Relaxed surfaces of YCu5Si3 (Cmcm)

Miller indices refer to the conventional cell with roughly a = 3.8 Å, b = 11.8 Å, c = 11.8 Å. A slab's termination, or an adsorbate's site, needn't be the most stable one. Unless it was free, the lattice is the bulk crystal's, which may come from another functional.

A (130) slab (40 Cu, 24 Si and 8 Y atoms), relaxed in r2SCAN:
72
Lattice="8.2271 0 0 0 11.6375 0 0 0 26.9288" pbc="T T F"
Si 1.09 8.728 7.658
Cu 7.402 7.512 8.432
Y 4.136 8.728 8.369
Cu 7.402 9.944 8.432
Cu 1.46 6.684 8.535
Cu 1.46 10.773 8.535
Si 7.811 0.527 8.934
Si 7.811 5.291 8.934
Cu 5.617 5.87 9.334
Cu 5.617 11.586 9.334
Si 3.362 6.29 9.689
Si 3.362 11.166 9.689
Si 6.547 8.728 10.211
Cu 3.866 1.725 10.395
Cu 3.866 4.094 10.395
Cu 1.3 0.706 10.481
Cu 1.3 5.113 10.481
Y 7.177 2.909 10.737
Si 1.955 2.909 10.928
Cu 7.304 6.625 11.02
Y 1.679 8.728 10.969
Cu 7.304 10.831 11.02
Cu 4.743 7.538 11.218
Cu 4.743 9.918 11.218
Si 5.361 0.547 11.637
Si 5.361 5.272 11.637
Cu 3.026 5.878 12.082
Cu 3.026 11.578 12.082
Si 0.739 6.402 12.558
Si 0.739 11.054 12.558
Cu 1.284 1.712 12.928
Cu 1.284 4.107 12.928
Cu 6.982 0.703 13.244
Cu 6.982 5.116 13.244
Si 4.095 8.728 13.16
Y 7.145 8.728 13.439
Y 4.598 2.909 13.49
Cu 4.762 6.522 13.685
Cu 4.762 10.934 13.685
Si 7.649 2.909 13.769
Cu 2.232 7.531 14.001
Cu 2.232 9.925 14.001
Si 2.777 0.583 14.371
Si 2.777 5.235 14.371
Cu 0.491 0.059 14.847
Cu 0.491 5.76 14.847
Si 6.383 6.366 15.292
Si 6.383 11.09 15.292
Cu 7 1.72 15.711
Cu 7 4.099 15.711
Cu 4.439 0.806 15.908
Cu 4.439 5.012 15.908
Y 1.837 2.909 15.96
Si 1.561 8.728 16
Y 4.566 8.728 16.192
Cu 2.217 6.524 16.448
Cu 2.217 10.932 16.448
Cu 7.877 7.544 16.534
Cu 7.877 9.913 16.534
Si 5.197 2.909 16.718
Si 0.154 0.471 17.239
Si 0.154 5.347 17.239
Cu 6.127 0.051 17.594
Cu 6.127 5.768 17.594
Si 3.932 6.346 17.994
Si 3.932 11.11 17.994
Cu 2.056 0.865 18.394
Cu 2.056 4.954 18.394
Cu 4.341 1.693 18.497
Cu 4.341 4.125 18.497
Y 7.608 2.909 18.56
Si 2.426 2.909 19.271

A (011) slab (30 Cu, 18 Si and 6 Y atoms), relaxed in r2SCAN with the first 20 atoms held:
54
Lattice="3.7672 0 0 0 16.6865 0 0 0 27.7168" pbc="T T F"
Si 1.884 9.751 11.727
Cu 1.884 15.014 11.82
Si 0 13.424 12.055
Cu 1.884 3.817 12.406
Cu 1.884 7.607 12.731
Cu 0 5.703 12.815
Cu 0 9.493 13.14
Si 1.884 16.572 13.492
Cu 0 14.982 13.726
Si 0 3.558 13.819
Cu 1.884 2.153 14.116
Y 1.884 12.232 14.141
Si 0 7.416 14.327
Cu 0 0.454 14.858
Cu 1.884 8.797 14.858
Si 0 10.179 15.389
Y 1.884 5.363 15.575
Cu 1.884 15.442 15.6
Si 0 14.036 15.897
Cu 0 2.613 15.99
Cu 0 9.854 8.027
Si 1.884 8.481 8.053
Cu 0 16.641 8.736
Cu 0 2.702 8.984
Cu 1.884 6.302 8.953
Cu 1.884 1.3 9.167
Si 0 12.02 9.17
Cu 1.884 10.488 9.484
Si 1.884 15.679 9.557
Cu 0 14.321 9.786
Si 1.884 3.464 10.048
Cu 0 4.877 10.233
Y 0 8.016 10.364
Cu 1.884 12.758 10.641
Si 1.884 5.851 11.234
Cu 0 11.171 11.447
Y 0 1.195 11.633
Si 1.884 1.091 16.188
Cu 0 8.068 16.574
Cu 1.884 10.1 16.917
Cu 0 11.934 16.993
Cu 1.884 13.776 17.344
Y 0 16.298 17.842
Si 0 3.791 18.052
Cu 0 6.236 18.098
Si 1.884 7.586 18.147
Cu 1.884 2.323 18.207
Cu 1.884 4.91 18.666
Si 1.884 11.806 18.714
Y 0 9.647 19.095
Cu 0 13.377 19.088
Si 1.884 14.728 19.641
Cu 0 1.756 19.701
Si 1.884 0.401 19.988
